Relaxed structures: P-3m1 SrZn2P2(0001) on Fm-3m SrF2(111)

1 cell of SrZn2P2(0001) on 1 of SrF2(111), with [2-1-10] along [10-1]; the film is strained by +0.4% and +0.4% in the plane and −0.1% along its normal. The learned potential PET-MAD placed the film on the substrate, for up to three pairs of terminations. DFT then relaxed up to 6 Å on each side of the interface, with the rest of the substrate held and the rest of the film rigid, and the same atoms of each slab alone.

The interface (12 F, 8 P, 10 Sr and 8 Zn atoms), relaxed in r2SCAN+rVV10:
38
Lattice="4.0827 0 0 -2.0414 3.5358 0 0 0 60.48" pbc="T T F"
F 0.004 0.002 7.062
Sr 2.043 1.178 7.878
F 0.004 2.357 8.716
F 2.043 1.18 10.354
Sr -0.002 2.357 11.194
F 0 0 12.031
F 0 2.357 13.697
Sr 0 0 14.531
F 2.041 1.179 15.364
F 0 0 17.031
Sr 2.041 1.179 17.864
F 0 2.357 18.698
F 2.041 1.179 20.364
Sr 0 2.357 21.193
F 0.001 0.001 22.027
F 0.003 2.359 23.681
Sr 0.004 0.002 24.515
F 2.046 1.181 25.255
Zn 2.049 1.182 27.382
P 0.008 0.004 27.84
Sr 0.009 2.361 29.846
P 2.052 1.183 31.788
Zn 0.011 0.005 32.454
Zn 2.053 1.183 34.295
P 0.011 0.005 34.961
Sr 0.011 2.362 36.91
P 2.053 1.183 38.859
Zn 0.011 0.005 39.525
Zn 2.053 1.183 41.366
P 0.011 0.005 42.032
Sr 0.011 2.362 43.981
P 2.053 1.183 45.93
Zn 0.011 0.005 46.596
Zn 2.053 1.183 48.437
P 0.011 0.005 49.098
Sr 0.009 2.363 51.029
P 2.049 1.184 53.091
Zn 0.009 0.006 53.434

The strained slab of P-3m1 SrZn2P2(0001) alone (8 P, 4 Sr and 8 Zn atoms), relaxed in r2SCAN+rVV10:
20
Lattice="4.0827 0 0 -2.0414 3.5358 0 0 0 40.32" pbc="T T F"
Zn 2.059 1.189 7.173
P 0.017 0.01 7.512
Sr 0.015 2.363 9.573
P 2.058 1.187 11.503
Zn 0.019 0.009 12.167
Zn 2.06 1.188 14.008
P 0.019 0.009 14.674
Sr 0.019 2.367 16.623
P 2.06 1.188 18.572
Zn 0.019 0.009 19.238
Zn 2.06 1.188 21.079
P 0.019 0.009 21.745
Sr 0.019 2.367 23.694
P 2.06 1.188 25.643
Zn 0.019 0.009 26.309
Zn 2.06 1.188 28.15
P 0.018 0.009 28.811
Sr 0.017 2.368 30.742
P 2.057 1.188 32.803
Zn 0.017 0.011 33.147
